Relaxed surfaces of C2PaAl (P3m1)

Miller indices refer to the conventional cell with roughly a = 3.5 Å, c = 5.3 Å. A slab's termination, or an adsorbate's site, needn't be the most stable one. Unless it was free, the lattice is the bulk crystal's, which may come from another functional.

A (20-21) slab (7 Al, 14 C and 7 Pa atoms), relaxed in r2SCAN with the first 10 atoms held:
28
Lattice="3.5958 0 0 1.7979 11.1433 0 0 0 25.7685" pbc="T T F"
Pa 3.596 10.711 11.316
Al 1.798 7.613 11.496
C 1.798 9.479 12.039
C 3.596 6.439 12.235
Pa 1.798 4.704 12.811
Al 3.596 1.606 12.991
C 3.596 3.472 13.534
C 1.798 0.432 13.73
Pa 1.798 9.841 14.306
Al 3.596 6.743 14.486
C 1.798 2.009 8.303
Pa 3.596 0.718 8.354
Al 3.596 8.441 9.042
C 3.596 10.323 8.997
C 1.798 7.236 9.412
Pa 3.596 5.561 9.793
Al 1.798 2.469 10.194
C 1.798 4.427 10.506
C 3.596 1.311 10.892
C 1.798 5.787 15.121
C 3.596 8.453 15.42
Al 1.798 0.866 15.767
Pa 3.596 3.874 15.92
C 1.798 2.731 16.277
Al 1.798 7.438 16.334
C 1.798 10.88 16.385
Pa 3.596 9.528 17.621
C 1.798 8.307 18.028

A (10-11) slab (12 Al, 24 C and 12 Pa atoms), relaxed in r2SCAN with the first 24 atoms held:
48
Lattice="6.4458 0 0 -2.0059 6.9061 0 0 0 31.6477" pbc="T T F"
Al 5.327 3.419 13.133
Al 4.324 6.872 13.133
C 4.563 1.325 13.567
C 3.56 4.778 13.567
Pa 2.311 2.543 13.707
Pa 1.308 5.997 13.707
C 1.497 0.435 14.11
C 0.494 3.888 14.11
Al 4.324 1.256 15.824
Al 3.321 4.709 15.824
C 2.557 2.615 16.258
C 1.554 6.068 16.258
Pa 1.308 0.38 16.398
Pa 0.305 3.833 16.398
C 5.937 1.724 16.801
C 4.934 5.177 16.801
Al 2.318 2.545 18.515
Al 1.315 5.999 18.515
C 1.554 0.451 18.949
C 0.551 3.904 18.949
Pa 5.748 1.67 19.089
Pa 4.745 5.123 19.089
C 3.931 3.014 19.493
C 2.928 6.467 19.493
Pa 4.32 6.863 8.339
Al 2.68 0.869 8.395
Pa -0.757 3.557 8.459
C -0.055 5.89 8.532
C 0.985 1.982 8.556
C 4.516 1.412 8.673
C 3.823 4.742 8.727
Al 0.876 2.033 10.582
Al -0.21 5.691 10.578
C -0.849 3.497 10.91
Pa 3.224 4.67 10.882
C 0.067 0.021 10.991
Pa 4.387 1.282 11.046
C 1.497 6.103 11.446
C 2.525 2.547 11.46
Al 1.464 0.831 20.964
Al 0.439 3.643 21.045
C -0.395 1.738 21.455
C -1.292 4.995 21.643
Pa 3.758 2.95 21.799
Pa 3.06 6.496 21.878
C 1.9 4.512 22.13
C 3.006 0.681 22.173
Al 0.333 5.736 22.491

A (10-11) slab (18 Al, 36 C and 18 Pa atoms), relaxed in r2SCAN with the first 36 atoms held:
72
Lattice="6.4458 0 0 -3.0088 10.3592 0 0 0 31.6477" pbc="T T F"
Al 5.327 3.419 13.133
Al 4.324 6.872 13.133
Al 3.321 10.326 13.133
C 4.563 1.325 13.567
C 3.56 4.778 13.567
C 2.557 8.231 13.567
Pa 2.311 2.543 13.707
Pa 1.308 5.997 13.707
Pa 0.305 9.45 13.707
C 1.497 0.435 14.11
C 0.494 3.888 14.11
C -0.509 7.341 14.11
Al 4.324 1.256 15.824
Al 3.321 4.709 15.824
Al 2.318 8.162 15.824
C 2.557 2.615 16.258
C 1.554 6.068 16.258
C 0.551 9.521 16.258
Pa 1.308 0.38 16.398
Pa 0.305 3.833 16.398
Pa -0.698 7.286 16.398
C 5.937 1.724 16.801
C 4.934 5.177 16.801
C 3.931 8.63 16.801
Al 2.318 2.545 18.515
Al 1.315 5.999 18.515
Al 0.312 9.452 18.515
C 1.554 0.451 18.949
C 0.551 3.904 18.949
C -0.452 7.358 18.949
Pa 5.748 1.67 19.089
Pa 4.745 5.123 19.089
Pa 3.742 8.576 19.089
C 3.931 3.014 19.493
C 2.928 6.467 19.493
C 1.925 9.92 19.493
Pa 4.278 6.826 8.324
Pa 3.278 10.316 8.28
Al 2.693 0.749 8.383
Al 0.598 7.802 8.368
C -0.989 9.12 8.413
C 0.984 1.869 8.526
Pa -0.771 3.553 8.471
C -0.121 5.931 8.491
C 4.511 1.36 8.645
C 3.824 4.718 8.729
C 2.437 8.236 8.661
Al -0.202 5.724 10.537
Al -1.18 9.039 10.542
Al 0.909 1.993 10.554
C 0.103 0.003 10.939
C -0.84 3.485 10.867
Pa 3.24 4.67 10.901
C -1.945 6.963 10.921
Pa 4.386 1.284 11.037
Pa 2.344 8.172 11.066
C 2.543 2.542 11.428
C 1.497 6.091 11.422
C 0.507 9.533 11.389
Al 0.48 4.36 20.976
Al 1.419 0.147 21.084
Al -0.596 7.327 21.12
C -1.354 5.268 21.444
C -2.383 8.584 21.452
C -0.316 1.569 21.602
Pa 1.75 9.843 21.816
Pa 4.053 3.052 21.891
Pa 2.897 6.471 21.854
C 1.113 7.769 21.966
C 2.873 1.088 22.102
C 2.025 4.14 22.142
Al 1.322 2.31 22.436
